Relaxed structures from a DFT study of these cases:
- an O vacancy near the interface of amorphous Al2O3 on amorphous In3GaZn2O8
- an O vacancy with added N near the interface of amorphous Al2O3 on amorphous In3GaZn2O8

They can include metastable forms and reference structures, such as a clean host or a free molecule. Learned potentials proposed many of the starting structures, and made any amorphous part.

A periodic cell (Al52Ga10In30NO157Zn20, charge +3, net moment 2 μB), relaxed in r2SCAN:
270
Lattice="11 0 0 0 11 0 0 0 26.1985" pbc="T T T"
Ga 5.056 4.83 0.063
O 7.727 9.68 0.16
O 0.337 10.089 0.152
In 8.102 3.628 0.46
In 2.324 3.638 0.679
Zn 3.638 0.305 0.756
O 5.85 3.152 0.917
In 9.5 9.142 1.044
Zn 7.564 0.457 1.139
N 5.957 7.457 1.115
O 3.674 5.288 1.209
In 3.26 7.487 1.163
O 1.192 7.809 1.169
In 10.893 6.099 1.373
O 6.251 6.336 1.545
Zn 10.856 2.26 1.635
O 9.018 5.082 1.567
O 8.948 2.137 1.687
O 3.265 9.684 1.766
O 3.291 2.029 1.916
Zn 1.323 9.817 1.95
O 0.896 3.789 2.25
O 6 0.147 2.367
O 9.548 7.563 2.358
O 0.8 0.744 2.587
O 8.879 10.525 2.579
In 5.396 2.119 2.682
O 3.893 7.263 3.103
Zn 4.236 5.307 3.281
Zn 8.634 5.833 3.303
Ga 2.312 1.507 3.454
Zn 8.899 2.696 3.573
O 0.595 6.449 3.575
In 4.249 9.418 3.618
Ga 10.292 0.001 3.67
O 0.317 9.438 3.686
O 5.274 3.851 3.771
O 7.186 1.953 3.998
Ga 10.332 7.791 4.071
In 7.223 10.71 4.193
O 3.553 0.361 4.261
In 0.757 4.403 4.251
O 6.103 8.928 4.334
O 9.562 4.348 4.353
Zn 2.35 7.008 4.372
O 10.073 1.486 4.668
O 2.812 5.151 4.653
O 8.62 7.172 4.787
O 1.772 2.554 4.861
O 2.9 8.674 5.215
In 6.284 3.143 5.502
In 6.626 7.269 5.47
Zn 1.213 9.53 5.478
O 8.922 10.154 5.518
O 7.043 5.159 5.904
O 10.931 8.032 5.877
O 6.319 0.429 5.994
Zn 4.343 0.644 6.025
Zn 1.012 1.659 6.433
O 4.461 2.594 6.432
In 2.826 4.069 6.436
In 9.326 4.446 6.447
O 0.728 4.862 6.382
O 4.866 6.75 6.398
In 9.142 1.029 6.527
O 7.919 2.815 6.803
In 9.123 8.401 6.887
O 0.812 10.747 6.888
Zn 0.509 6.58 7.13
O 10.43 2.585 7.226
In 3.778 8.293 7.162
Zn 5.751 5.306 7.408
O 7.12 8.41 7.52
O 9.534 6.207 7.621
O 4.247 10.332 7.57
O 2.076 2.579 7.801
O 1.763 7.879 7.902
In 6.445 10.669 7.918
O 4.038 4.641 8.183
Ga 0.88 9.588 8.311
O 8.392 0.441 8.385
In 3.999 2.438 8.644
O 10.145 9.026 8.743
O 5.902 1.589 8.919
In 7.666 2.722 8.916
O 6.781 4.765 8.987
In 0.34 2.948 9.121
O 4.374 8.003 9.204
Zn 8.646 5.504 9.261
In 6.53 7.942 9.619
O 9.383 3.739 9.739
O 10.944 1.023 9.895
Zn 2.199 7.547 9.868
O 1.847 9.613 9.874
O 6.25 9.981 9.948
In 4.049 10.057 9.879
O 3.361 0.998 10.036
In 4.687 5.169 10.142
In 9.171 0.068 10.29
O 8.441 7.154 10.3
Ga 10.095 8.001 10.341
O 1.776 3.735 10.386
O 0.457 6.852 10.595
Zn 1.567 0.403 10.653
O 4.586 3.202 10.705
Zn 5.846 1.631 10.946
O 7.883 1.653 10.907
O 3.131 6.352 11.069
O 5.955 6.494 11.102
O 9.822 9.472 11.495
Ga 2.952 2.776 11.566
In 1.36 5.305 11.851
In 9.055 2.995 11.982
O 3.773 9.542 11.997
Zn 7.762 6.483 12.13
O 2.029 1.329 12.265
In 4.488 7.482 12.3
O 10.771 3.962 12.423
O 7.863 4.619 12.611
O 5.296 1.185 12.709
O 6.243 8.528 12.736
O 2.906 4.128 12.811
Zn 5.507 10.305 12.902
O 9.974 1.318 13.187
Ga 9.919 8.952 13.295
O 8.707 7.556 13.469
Ga 0.78 1.425 13.567
In 2.455 9.459 13.626
O 0.625 8.375 13.693
O 0.868 5.661 13.988
O 3.377 7.531 13.991
Al 10.918 4.223 14.149
Ga 5.894 2.045 14.198
O 7.727 2.429 14.34
O 5.657 3.883 14.268
Al 7.48 4.253 14.296
Zn 3.817 4.476 14.373
O 1.316 10.956 14.536
In 7.152 8.489 14.606
O 0.901 2.869 14.687
O 6.37 10.452 14.696
O 9.404 9.916 14.808
Al 0.743 7.092 14.923
O 9.414 4.491 15.047
In 9.126 1.063 15.169
O 7.262 5.726 15.37
O 3.065 9.398 15.703
O 10.202 7.264 15.835
Al 3.623 7.641 15.84
O 5.266 1.583 15.926
O 4.033 5.777 15.89
O 5.601 7.699 15.949
Al 8.962 5.988 15.963
O 2.998 3.529 16.239
O 1.905 6.888 16.202
Al 1.815 10.536 16.236
Al 6.146 0.071 16.307
Al 9.766 8.965 16.307
Al 1.215 2.639 16.445
Al 5.742 5.874 16.4
O 10.375 2.06 16.636
O 8.08 8.46 16.623
Al 2.362 5.197 16.679
O 7.84 0.402 16.772
O 2.049 1.151 16.856
Al 4.534 2.888 16.93
O 0.289 9.733 16.909
O 0.64 4.308 17.004
O 5.72 4.202 17.221
Al 9.783 3.596 17.348
O 5.495 9.865 17.422
O 8.901 5.192 17.548
Al 6.528 8.284 17.479
O 8.042 2.916 17.763
O 3.838 7.751 17.861
O 6.615 6.428 17.963
Al 7.262 4.48 18.089
O 2.591 10.275 18.214
Al 7.943 1.271 18.301
Al 4.068 9.401 18.336
O 4.188 2.059 18.433
O 2.541 5.3 18.436
Al 0.823 9.624 18.64
Al 2.534 1.151 18.678
O 1.424 2.579 18.813
Al 2.682 6.964 18.937
O 6.473 0.692 19.123
Al 1.106 4.37 19.075
O 1.306 8.011 19.14
O 10.191 3.497 19.156
O 6.828 8.588 19.232
O 10.131 9.1 19.238
O 9.322 0.906 19.356
O 0.779 0.201 19.545
Al 10.884 1.865 19.54
O 0.047 5.757 19.458
Al 7.207 6.858 19.67
Al 5.054 1.62 19.94
O 7.481 4.743 19.854
Al 9.425 5.044 19.918
Al 10.652 7.451 19.89
O 8.913 6.817 20.029
O 4.552 9.382 20.15
Al 6.385 10.104 20.154
Al 9.472 10.365 20.233
O 3.322 0.928 20.391
O 3.37 6.836 20.557
O 5.893 6.431 20.815
O 1.854 4.313 20.92
O 5.847 2.89 20.995
O 7.939 10.214 21.021
O 5.562 0.4 21.331
O 0.452 1.886 21.279
Al 6.149 4.69 21.253
Al 4.811 7.802 21.291
Al 0.984 0.163 21.409
Al 3.808 10.545 21.425
O 9.822 4.629 21.607
O 0.135 7.436 21.614
O 2.129 9.784 21.559
Al 2.911 5.541 21.655
O 10.421 10.408 21.702
Al 1.367 3.088 22.093
O 6.136 8.715 22.124
Al 6.492 1.683 22.292
O 4.372 4.725 22.31
Al 1.693 8.12 22.395
Al 0.07 5.747 22.481
Al 7.539 9.588 22.607
O 8.127 2.35 22.71
O 3.647 8.056 22.696
O 7.168 4.975 22.757
O 1.819 6.272 22.837
O 2.772 2.407 23.024
Al 8.788 4.155 22.967
O 3.972 10.835 23.247
O 0.594 4.013 23.343
O 1.035 0.386 23.427
O 8.977 8.95 23.445
Al 10.458 10.043 23.4
O 6.978 0.074 23.517
Al 4.138 3.423 23.474
O 5.542 2.372 23.669
O 9.738 5.88 23.723
Al 2.678 0.82 23.861
O 0.712 8.794 23.853
Al 6.598 5.839 24.189
Al 8.569 1.577 24.269
Al 9.248 7.421 24.333
Al 4.111 7.814 24.34
Al 5.395 10.682 24.297
O 9.848 0.386 24.53
O 9.277 3.404 24.651
O 4.973 6.314 24.757
O 7.538 7.202 24.829
O 5.342 9.018 24.917
Al 10.997 3.844 24.954
Al 0.541 0.632 25.31
O 3.99 3.544 25.283
O 6.699 4.563 25.373
O 2.752 8.028 25.405
Al 5.734 2.288 25.494
O 2.345 0.674 25.553
Al 0.949 8.413 25.606
O 5.07 0.672 25.707
O 7.477 1.746 25.654
O 10.221 7.705 25.772
Al 6.707 8.415 25.823
O 0.445 2.349 25.895
O 0.81 4.985 26.016

A periodic cell (Al52Ga10In30NO157Zn20, charge +1), relaxed in r2SCAN:
270
Lattice="11 0 0 0 11 0 0 0 26.1985" pbc="T T T"
Ga 5.201 4.994 0.244
O 0.422 10.04 0.184
O 7.6 9.36 0.274
In 8.204 3.531 0.372
In 2.392 3.598 0.627
Zn 3.664 0.285 0.791
Zn 7.271 0.193 0.979
O 5.952 3.234 0.994
O 9.208 5.2 0.999
N 5.777 6.798 0.954
In 9.522 9.154 1.001
In 3.501 7.435 1.213
O 1.327 7.699 1.214
O 3.629 5.172 1.321
In 0.131 5.958 1.508
O 9.095 2.298 1.734
Zn 10.965 2.372 1.658
O 3.267 9.654 1.776
O 3.254 2.007 1.881
Zn 1.332 9.701 2.001
Zn 8.168 6.229 2.15
O 0.941 3.949 2.297
O 6.334 6.474 2.34
O 9.517 7.561 2.348
O 5.884 0.123 2.352
O 8.821 10.585 2.428
O 0.83 0.771 2.552
In 5.375 2.111 2.632
Zn 4.057 5.125 3.289
O 3.936 7.258 3.27
Ga 10.257 0.093 3.486
Ga 2.299 1.577 3.47
Zn 8.86 2.83 3.571
O 0.156 9.44 3.628
O 0.537 6.494 3.687
In 4.138 9.495 3.675
O 7.165 1.997 3.906
O 4.854 3.554 3.929
Ga 10.137 7.702 4.12
O 9.54 4.484 4.231
In 7.174 10.809 4.18
O 3.486 0.413 4.3
O 6.017 9.088 4.334
In 0.655 4.419 4.404
Zn 2.311 7.053 4.412
O 10.009 1.513 4.558
In 6.228 7.065 4.602
O 2.737 5.207 4.724
O 1.707 2.575 4.886
O 8.412 7.215 4.945
O 2.806 8.741 5.254
Zn 1.048 9.521 5.401
In 6.155 2.955 5.524
O 6.629 5.129 5.523
O 8.759 10.247 5.532
O 10.746 8.099 5.903
O 6.229 0.631 5.986
In 8.694 5.086 5.998
Zn 4.201 0.697 6.082
O 5.023 7.042 6.327
In 9.099 1.163 6.421
Zn 1.078 1.618 6.493
O 4.351 2.617 6.534
In 2.777 4.136 6.496
O 0.743 4.895 6.53
O 7.962 3.072 6.668
In 8.82 8.471 6.807
O 0.945 10.712 6.867
Zn 0.374 6.635 7.099
In 3.792 8.395 7.177
O 10.497 2.312 7.335
Zn 5.698 5.524 7.277
O 9.332 6.362 7.538
O 4.215 10.434 7.622
O 2.075 2.633 7.851
O 1.74 7.881 7.899
O 7.122 8.783 7.947
In 6.389 10.812 7.96
O 4.032 4.81 8.145
O 8.338 0.619 8.318
Ga 0.861 9.555 8.264
In 3.992 2.561 8.685
In 7.734 2.825 8.792
O 6.753 4.886 8.816
O 10.103 9.167 8.786
O 5.921 1.754 8.869
In 0.323 3.072 9.066
Zn 8.579 5.623 9.197
O 4.337 8.133 9.269
O 9.37 3.887 9.689
Zn 2.248 7.58 9.842
In 6.532 8.209 9.897
O 1.779 9.728 9.86
In 3.94 10.178 9.918
In 9.198 0.081 10.14
O 3.285 1.141 10.081
In 4.78 5.237 10.076
O 10.808 1.341 10.247
O 6.09 10.264 10.152
Ga 10.119 8.07 10.341
O 1.806 3.769 10.367
O 8.47 7.211 10.353
Zn 1.459 0.511 10.647
O 0.499 6.932 10.599
O 4.638 3.282 10.701
O 7.923 1.685 10.837
Zn 5.936 1.664 10.905
O 3.177 6.367 11.058
O 6.002 6.526 11.131
Ga 2.985 2.758 11.528
O 9.816 9.535 11.505
In 9.198 2.965 11.823
In 1.417 5.323 11.816
O 3.735 9.561 12.024
Zn 7.861 6.392 12.106
O 2.058 1.319 12.307
In 4.485 7.507 12.296
O 10.826 4.002 12.38
O 7.925 4.537 12.57
O 6.256 8.592 12.649
O 5.311 1.243 12.68
O 2.908 4.1 12.807
Zn 5.532 10.366 12.804
O 9.99 1.391 13.259
Ga 9.919 8.965 13.278
O 8.704 7.559 13.459
Ga 0.801 1.433 13.586
In 2.451 9.479 13.648
O 0.625 8.385 13.716
O 0.902 5.665 13.979
O 3.398 7.534 14.004
Al 10.95 4.223 14.102
Ga 5.887 2.063 14.193
O 5.68 3.907 14.245
Al 7.534 4.218 14.262
Zn 3.846 4.497 14.33
O 7.699 2.415 14.449
In 7.139 8.489 14.559
O 1.308 10.963 14.582
O 0.931 2.891 14.697
O 6.358 10.436 14.669
O 9.415 9.914 14.806
Al 0.76 7.083 14.924
O 9.444 4.494 14.981
In 9.129 1.063 15.182
O 7.292 5.697 15.347
O 3.051 9.376 15.728
O 10.215 7.241 15.838
Al 3.638 7.624 15.844
O 5.254 1.557 15.916
O 4.053 5.753 15.891
Al 8.989 5.947 15.936
O 5.621 7.672 15.929
O 1.92 6.858 16.211
Al 6.153 0.049 16.283
O 3.014 3.501 16.263
Al 9.771 8.947 16.29
Al 1.81 10.521 16.268
Al 1.234 2.622 16.438
Al 5.775 5.839 16.372
O 10.4 2.038 16.647
O 8.086 8.455 16.605
Al 2.389 5.169 16.684
O 7.84 0.373 16.783
O 2.053 1.135 16.894
Al 4.548 2.855 16.938
O 0.285 9.709 16.944
O 0.667 4.267 17.062
O 5.747 4.165 17.21
Al 9.807 3.538 17.401
O 5.505 9.839 17.401
O 8.919 5.128 17.514
Al 6.548 8.265 17.469
O 8.062 2.855 17.818
O 6.642 6.398 17.945
O 3.861 7.735 17.861
Al 7.288 4.431 18.077
O 2.601 10.25 18.237
Al 7.952 1.2 18.336
Al 4.092 9.387 18.344
O 4.224 2.013 18.443
O 2.574 5.273 18.442
Al 2.563 1.122 18.709
Al 0.836 9.592 18.675
O 1.453 2.538 18.883
Al 2.713 6.937 18.937
Al 1.142 4.333 19.083
O 6.5 0.6 19.172
O 10.208 3.452 19.195
O 1.333 7.974 19.155
O 6.851 8.544 19.232
O 10.161 9.059 19.295
O 9.35 0.862 19.385
O 0.072 5.713 19.475
O 0.791 0.154 19.608
Al 10.913 1.823 19.59
Al 7.236 6.812 19.658
O 7.508 4.715 19.839
Al 5.093 1.546 19.947
Al 10.685 7.407 19.921
Al 9.455 5.003 19.952
O 8.941 6.774 20.038
O 4.561 9.346 20.154
Al 6.417 10.002 20.259
Al 9.518 10.333 20.287
O 3.371 0.88 20.412
O 3.413 6.788 20.548
O 5.931 6.391 20.822
O 1.899 4.273 20.925
O 5.891 2.836 20.968
O 7.994 10.181 21.081
Al 6.176 4.635 21.236
O 0.475 1.851 21.328
Al 4.836 7.761 21.272
O 5.589 0.35 21.379
Al 1.004 0.127 21.488
Al 3.846 10.498 21.475
O 9.853 4.584 21.633
O 0.178 7.383 21.64
O 2.162 9.757 21.595
Al 2.96 5.496 21.652
O 10.452 10.354 21.771
O 6.179 8.733 22.019
Al 1.428 3.049 22.109
Al 6.492 1.65 22.29
O 4.421 4.666 22.286
Al 1.738 8.082 22.422
Al 0.126 5.694 22.526
O 8.152 2.223 22.693
O 7.232 4.869 22.71
O 3.696 8.049 22.677
Al 7.585 9.518 22.659
O 1.889 6.237 22.84
Al 8.818 4.001 22.942
O 2.83 2.386 23.051
O 0.658 3.984 23.339
O 4.034 10.792 23.314
O 1.089 0.367 23.458
Al 4.185 3.42 23.521
O 9.009 8.837 23.477
Al 10.488 9.926 23.459
O 7.045 10.991 23.602
O 5.567 2.328 23.662
O 9.853 5.81 23.799
Al 2.736 0.799 23.893
O 0.795 8.745 23.885
Al 6.627 5.693 24.149
Al 8.551 1.414 24.265
Al 4.145 7.772 24.325
Al 9.278 7.318 24.416
Al 5.45 10.633 24.406
O 9.877 0.27 24.577
O 9.328 3.285 24.584
O 5.028 6.274 24.617
O 7.572 7.032 24.822
Al 0.02 3.846 24.948
O 5.39 8.934 24.951
Al 0.588 0.596 25.346
O 4.105 3.557 25.326
O 6.676 4.353 25.271
O 2.824 7.963 25.431
Al 5.768 2.421 25.507
O 2.396 0.669 25.577
O 7.504 1.658 25.689
Al 1.04 8.333 25.658
O 5.149 0.711 25.771
O 10.282 7.734 25.789
O 0.467 2.327 25.886
Al 6.596 8.048 25.943
O 0.938 4.937 25.976

A periodic cell (Al52Ga10In30NO157Zn20, charge +3, net moment 2 μB), relaxed in HSE06:
270
Lattice="11 0 0 0 11 0 0 0 26.1985" pbc="T T T"
Ga 5.036 4.804 0.005
O 7.741 9.686 0.143
O 0.328 10.09 0.144
In 8.106 3.631 0.467
Zn 3.637 0.286 0.749
In 2.339 3.629 0.713
O 5.839 3.123 0.869
In 9.5 9.165 1.035
Zn 7.591 0.462 1.137
N 5.96 7.493 1.102
O 1.197 7.813 1.146
O 3.705 5.288 1.186
In 3.259 7.485 1.151
In 10.835 6.166 1.316
Zn 10.871 2.173 1.636
O 9.037 5.064 1.588
O 8.953 2.145 1.677
O 6.319 6.494 1.702
O 3.264 9.666 1.771
O 3.314 1.991 1.913
Zn 1.317 9.817 1.965
O 0.996 3.604 2.314
O 9.544 7.585 2.33
O 6.034 0.174 2.351
O 0.801 0.69 2.641
O 8.886 10.527 2.581
In 5.402 2.118 2.659
O 3.859 7.253 3.088
Zn 4.228 5.302 3.276
Zn 8.634 5.798 3.329
Ga 2.308 1.509 3.456
O 0.568 6.405 3.533
Zn 8.904 2.667 3.573
In 4.207 9.392 3.635
O 5.265 3.837 3.735
O 0.304 9.397 3.694
Ga 10.252 10.941 3.755
O 7.175 1.961 4.01
Ga 10.324 7.762 4.051
In 0.765 4.373 4.232
In 7.206 10.707 4.17
O 3.573 0.354 4.256
O 6.071 8.948 4.336
O 9.574 4.322 4.369
Zn 2.325 6.978 4.353
O 10.063 1.476 4.688
O 2.805 5.129 4.658
O 8.602 7.187 4.757
O 1.783 2.529 4.895
O 2.885 8.639 5.213
In 6.288 3.191 5.473
In 6.62 7.289 5.458
Zn 1.2 9.488 5.481
O 8.961 10.162 5.464
O 6.986 5.183 5.848
O 10.918 7.989 5.864
O 6.412 0.415 6.02
Zn 4.413 0.641 6.001
O 4.492 2.588 6.428
In 2.819 4.02 6.421
O 0.725 4.838 6.363
O 4.881 6.796 6.411
In 9.053 1.047 6.504
Zn 0.997 1.627 6.46
In 9.411 4.394 6.46
O 7.912 2.863 6.807
In 9.133 8.394 6.866
O 0.859 10.711 6.891
Zn 0.503 6.557 7.131
O 10.414 2.543 7.248
In 3.768 8.303 7.16
Zn 5.74 5.318 7.387
O 7.156 8.404 7.511
O 4.292 10.318 7.541
O 9.534 6.166 7.599
O 2.075 2.576 7.818
O 1.764 7.862 7.899
In 6.45 10.674 7.947
O 4.032 4.627 8.164
Ga 0.882 9.564 8.311
O 8.397 0.436 8.387
In 4.003 2.428 8.637
O 10.151 8.998 8.722
O 5.915 1.612 8.933
In 7.656 2.755 8.917
O 6.764 4.782 8.976
In 0.325 2.941 9.131
Zn 8.634 5.513 9.244
O 4.376 8.003 9.19
In 6.523 7.93 9.594
O 9.375 3.746 9.725
O 10.96 1.031 9.918
Zn 2.166 7.551 9.872
O 1.85 9.61 9.866
In 4.055 10.027 9.879
O 6.241 9.956 9.943
O 3.402 0.957 9.998
In 4.655 5.183 10.112
In 9.181 0.114 10.296
O 8.421 7.157 10.297
Ga 10.062 8.023 10.342
O 1.722 3.784 10.39
Zn 1.61 0.42 10.635
O 0.428 6.886 10.625
O 4.53 3.222 10.696
O 7.892 1.682 10.909
Zn 5.818 1.658 10.951
O 3.112 6.359 11.058
O 5.921 6.501 11.077
O 9.787 9.495 11.491
Ga 2.901 2.865 11.576
In 1.315 5.344 11.862
In 9.039 3.011 12.008
O 3.759 9.534 12.009
Zn 7.729 6.503 12.139
O 2.022 1.391 12.24
In 4.464 7.474 12.292
O 10.753 3.969 12.438
O 7.856 4.635 12.636
O 5.34 1.174 12.718
O 2.881 4.199 12.821
O 6.206 8.489 12.775
Zn 5.5 10.288 12.918
O 9.986 1.347 13.218
Ga 9.903 8.972 13.299
O 8.683 7.593 13.473
Ga 0.798 1.444 13.571
In 2.452 9.432 13.644
O 0.607 8.393 13.714
O 0.816 5.687 13.977
O 3.377 7.521 13.997
Ga 5.904 2.037 14.211
Al 10.909 4.228 14.162
O 5.653 3.872 14.28
Al 7.471 4.254 14.314
O 7.73 2.435 14.351
Zn 3.818 4.469 14.389
O 1.363 10.974 14.521
In 7.131 8.482 14.626
O 0.912 2.887 14.697
O 6.371 10.443 14.711
O 9.414 9.941 14.816
Al 0.723 7.099 14.935
O 9.413 4.489 15.072
In 9.129 1.078 15.181
O 7.261 5.718 15.393
O 3.055 9.384 15.709
O 10.184 7.269 15.847
Al 3.616 7.629 15.847
O 5.273 1.579 15.935
O 4.033 5.776 15.911
Al 8.959 5.982 15.982
O 5.602 7.688 15.966
O 3.006 3.53 16.25
O 1.897 6.871 16.197
Al 1.819 10.541 16.233
Al 6.155 0.068 16.317
Al 9.758 8.975 16.302
Al 5.74 5.872 16.422
Al 1.211 2.646 16.456
O 10.373 2.074 16.635
O 8.072 8.478 16.626
Al 2.367 5.193 16.694
O 7.841 0.422 16.776
O 2.043 1.156 16.857
Al 4.541 2.884 16.941
O 0.289 9.735 16.901
O 0.646 4.311 17.017
O 5.723 4.199 17.238
Al 9.78 3.596 17.361
O 5.498 9.859 17.42
Al 6.529 8.283 17.492
O 8.903 5.191 17.567
O 8.045 2.92 17.791
O 3.826 7.753 17.858
O 6.619 6.424 17.977
Al 7.264 4.483 18.104
O 2.588 10.28 18.201
Al 7.936 1.27 18.316
Al 4.064 9.404 18.322
O 4.193 2.053 18.439
O 2.534 5.303 18.447
Al 0.824 9.627 18.629
Al 2.536 1.153 18.675
O 1.427 2.583 18.813
Al 2.675 6.968 18.935
O 6.475 0.676 19.137
Al 1.094 4.373 19.071
O 1.304 8.017 19.141
O 10.203 3.506 19.164
O 6.816 8.573 19.244
O 10.135 9.103 19.232
O 9.336 0.916 19.343
O 0.781 0.203 19.537
Al 10.892 1.87 19.539
O 0.045 5.766 19.457
Al 7.208 6.848 19.684
Al 5.064 1.607 19.943
O 7.479 4.756 19.868
Al 9.43 5.054 19.921
Al 10.653 7.458 19.891
O 8.916 6.822 20.036
O 4.53 9.387 20.131
Al 6.379 10.07 20.206
Al 9.491 10.38 20.219
O 3.315 0.925 20.387
O 3.377 6.832 20.547
O 5.903 6.434 20.848
O 1.837 4.325 20.93
O 5.856 2.886 21.003
O 7.963 10.249 21.011
O 5.552 0.41 21.334
O 0.464 1.887 21.275
Al 6.147 4.686 21.273
Al 4.809 7.811 21.263
Al 1 0.166 21.392
Al 3.806 10.544 21.413
O 9.83 4.631 21.609
Al 2.914 5.543 21.648
O 0.143 7.434 21.612
O 2.132 9.781 21.558
O 10.439 10.412 21.686
O 6.144 8.799 22.014
Al 1.363 3.094 22.097
Al 6.497 1.684 22.299
O 4.364 4.708 22.296
Al 1.696 8.123 22.386
Al 0.081 5.749 22.475
Al 7.557 9.615 22.587
O 8.131 2.361 22.719
O 3.668 8.055 22.68
O 7.168 4.966 22.781
O 1.829 6.281 22.833
O 2.769 2.401 23.016
Al 8.8 4.173 22.974
O 3.966 10.831 23.232
O 1.037 0.383 23.416
O 0.602 4.018 23.359
O 8.988 8.968 23.422
Al 10.473 10.056 23.381
O 6.965 0.075 23.498
Al 4.131 3.417 23.468
O 5.546 2.383 23.682
O 9.74 5.895 23.709
Al 2.678 0.814 23.849
O 0.714 8.798 23.847
Al 6.619 5.856 24.198
Al 8.602 1.61 24.268
Al 9.261 7.443 24.308
Al 4.112 7.795 24.324
Al 5.389 10.658 24.262
O 9.857 0.395 24.51
O 9.29 3.416 24.656
O 4.973 6.295 24.716
O 7.546 7.24 24.789
O 5.356 8.995 24.875
Al 0.014 3.821 24.972
Al 0.549 0.619 25.291
O 3.949 3.548 25.265
O 2.762 8.02 25.396
O 2.349 0.645 25.535
Al 5.752 2.223 25.488
O 6.741 4.66 25.451
O 7.497 1.749 25.639
Al 0.957 8.43 25.598
O 5.075 0.626 25.686
O 10.225 7.71 25.759
Al 6.716 8.426 25.812
O 0.449 2.32 25.892
O 0.787 4.94 26.085
